Relaxed structures from a DFT study of the aqueous cleavage of the Si-O bond of Si(CH3)(OH)2-OSiH3 (a cluster model of a low-k organosilicate) by H2PO4⁻; 3 further explicit waters

They can include metastable forms and fragments. Learned potentials proposed many of the starting structures.

The reactants' complex (1 C, 16 H, 10 O, 1 P and 2 Si atoms, charge -1, singlet), relaxed in B3LYP-D4 in a continuum of water:
30
pbc="F F F"
C 1.251 -1.553 3.339
Si 0.549 -0.799 1.814
O 1.332 0.607 1.51
O 0.642 -1.79 0.489
O -1.059 -0.532 1.997
Si -2.593 -0.67 1.434
O 0.201 1.192 -3.406
P 0.822 0.514 -2.115
O 0.886 1.5 -0.964
O 2.124 -0.128 -2.503
O -0.28 -0.607 -1.771
O -1.339 2.88 -0.328
O -1.974 2.606 -2.958
O 2.959 -2.047 -0.796
H 0.716 -2.481 3.596
H 2.316 -1.796 3.196
H 1.169 -0.86 4.192
H 2.736 -1.327 -1.446
H -0.042 -1.121 -0.954
H -2.668 -1.696 0.366
H -3.04 0.635 0.887
H -3.481 -1.053 2.557
H 1.203 0.992 0.599
H -0.645 1.723 -3.25
H -0.514 2.35 -0.492
H -1.887 2.323 0.245
H -1.883 2.746 -1.979
H -2.77 2.063 -3.066
H 3.72 -1.713 -0.296
H 1.548 -1.959 0.101

The products' complex (1 C, 16 H, 10 O, 1 P and 2 Si atoms, charge -1, singlet), relaxed in B3LYP-D4 in a continuum of water:
30
pbc="F F F"
C 0.619 -2.695 -0.006
Si -0.771 -1.484 0.038
O -2.096 -2.058 0.809
O -1.281 -1.068 -1.463
O 2.111 1.477 -0.743
Si 3.349 0.49 -0.264
O -1.995 1.63 0.612
P -0.662 1.273 1.407
O -1.038 1.113 2.851
O 0.434 2.253 1.074
O -0.196 -0.144 0.832
O -1.67 2.481 -1.86
O -2.365 -1.18 3.342
O 0.323 0.781 -2.64
H 1.462 -2.301 -0.595
H 0.292 -3.64 -0.469
H 0.981 -2.916 1.011
H -2.219 -1.806 1.764
H -1.869 -0.322 3.243
H 3.542 -0.539 -1.314
H 4.609 1.263 -0.116
H 3.033 -0.161 1.031
H 0.719 0.744 -3.523
H 1.47 1.809 -0.032
H -2.468 2.306 -2.383
H -0.971 1.903 -2.253
H -1.852 -1.7 3.979
H -0.685 -0.476 -1.985
H 1.053 1.021 -2.011
H -1.861 1.947 -0.336

An intermediate (1 C, 16 H, 10 O, 1 P and 2 Si atoms, charge -1, singlet), relaxed in B3LYP-D4 in a continuum of water:
30
pbc="F F F"
C 0.275 -0.87 2.667
Si 0.168 -0.219 0.918
O -0.19 -1.282 -0.359
O 0.573 1.397 0.61
O -1.573 0.232 1.005
Si -2.807 0.128 2.068
O 4.02 -1.991 -0.022
P 2.911 -1.123 -0.497
O 3.537 0.118 -1.258
O 1.996 -1.874 -1.567
O 1.959 -0.612 0.595
O -2.268 1.23 -1.47
O 1.729 1.89 -1.814
O -0.247 0.573 -3.211
H -0.105 -0.122 3.382
H 1.297 -1.141 2.964
H -0.359 -1.766 2.769
H -1.125 -1.308 -0.605
H -0.196 1.977 0.71
H -2.56 0.941 3.289
H -4.036 0.64 1.408
H -3.056 -1.274 2.497
H 1.308 1.831 -0.921
H 1.034 -1.765 -1.297
H -2.064 0.88 -0.568
H -3.12 0.833 -1.705
H 2.855 0.823 -1.537
H 1.065 1.454 -2.404
H -0.998 0.757 -2.592
H -0.022 -0.357 -3.054
